Relaxed structures from a DFT study of the aqueous oxidation of the In-As bond of In(OH)2(H2O)-AsH2 (a cluster model of InAs) by Br2; 3 further explicit waters, multistep oxidation

They can include metastable forms and fragments. Learned potentials proposed many of the starting structures.

The reactants' complex (1 As, 2 Br, 12 H, 1 In and 6 O atoms, singlet), relaxed in B3LYP-D4 in a continuum of water:
22
pbc="F F F"
O -0.775 2.111 0.039
In -0.887 0.232 -0.912
O -1.933 -0.86 0.562
O 1.111 -0.392 0.044
As -0.999 -0.189 -3.459
Br 4.712 -2.049 -2.897
Br 2.976 -1.255 -1.473
O 1.65 1.969 1.105
O -2.236 1.308 2.249
O 0.07 -2.121 1.755
H -0.971 2.831 -0.58
H -2.66 -1.368 0.17
H 1.455 0.412 0.539
H 0.893 -1.092 0.731
H 0.386 0.425 -3.647
H -0.427 -1.593 -3.275
H 1.587 2.03 2.07
H 0.733 2.184 0.762
H -2.281 0.429 1.806
H -1.752 1.824 1.565
H -0.789 -1.786 1.362
H 0.137 -3.049 1.486

The products' complex (1 As, 2 Br, 12 H, 1 In and 6 O atoms, singlet), relaxed in B3LYP-D4 in a continuum of water:
22
pbc="F F F"
O 2.391 0.661 -0.654
In 0.196 0.982 -1.333
O -0.004 -1.059 -0.935
O -2.096 1.098 -1.456
As 0.74 -0.117 2.521
Br 0.135 3.099 0.107
Br 0.704 1.485 -3.783
O 2.483 -1.932 -1.346
O -2.825 0.555 1.031
O -0.669 -0.948 1.657
H -2.828 1.367 1.56
H -0.4 -1.068 0.704
H -2.467 0.41 -2.033
H -2.448 0.9 -0.532
H -0.126 0.924 3.23
H 0.725 -1.046 3.736
H 2.625 -0.281 -0.887
H 2.762 -2.535 -0.64
H -2.04 0.034 1.353
H -0.778 -1.41 -1.404
H 1.503 -1.804 -1.216
H 2.417 0.685 0.32

An intermediate (1 As, 2 Br, 12 H, 1 In and 6 O atoms, singlet), relaxed in B3LYP-D4 in a continuum of water:
22
pbc="F F F"
O -0.49 2.308 2.093
In -0.074 1.204 0.433
O -0.931 1.146 -1.444
O 1.665 2.526 -0.235
As -1.997 -0.877 1.181
Br 4.361 0.73 0.068
Br -2.533 -0.768 3.574
O -1.672 -1.362 -1.31
O 0.735 -2.48 -0.68
O 1.389 -0.385 0.768
H 0.081 3.093 2.088
H -0.266 1.389 -2.107
H 2.547 2.065 -0.198
H 1.565 2.828 -1.155
H -1.673 -2.347 1.217
H -3.439 -0.948 0.751
H -2.486 -1.607 -1.775
H -1.455 -0.413 -1.557
H -0.145 -2.198 -1.027
H 1.299 -2.582 -1.462
H 1.19 -1.201 0.206
H 2.328 -0.122 0.571

An intermediate (1 As, 2 Br, 12 H, 1 In and 6 O atoms, singlet), relaxed in B3LYP-D4 in a continuum of water:
22
pbc="F F F"
O 1.408 -0.08 -0.802
In -0.54 0.157 -0.173
O -0.997 -2.003 -0.802
O 0.058 2.179 0.757
As 0.592 -1.16 2.565
Br 0.563 -3.691 1.586
Br 0.731 1.223 3.852
O -1.201 1.062 -2.101
O 1.215 1.163 -3.17
O -2.314 0.18 0.836
H 1.629 -1.024 -0.845
H 1.454 0.636 -2.355
H 0.279 2.063 1.711
H 0.862 2.547 0.351
H 1.996 -1.441 3.062
H -0.121 -1.697 3.788
H -0.38 1.211 -2.661
H -1.649 1.92 -2.013
H -0.568 -2.64 -0.182
H 1.346 0.561 -3.918
H -2.417 1.039 1.273
H -1.948 -2.204 -0.759
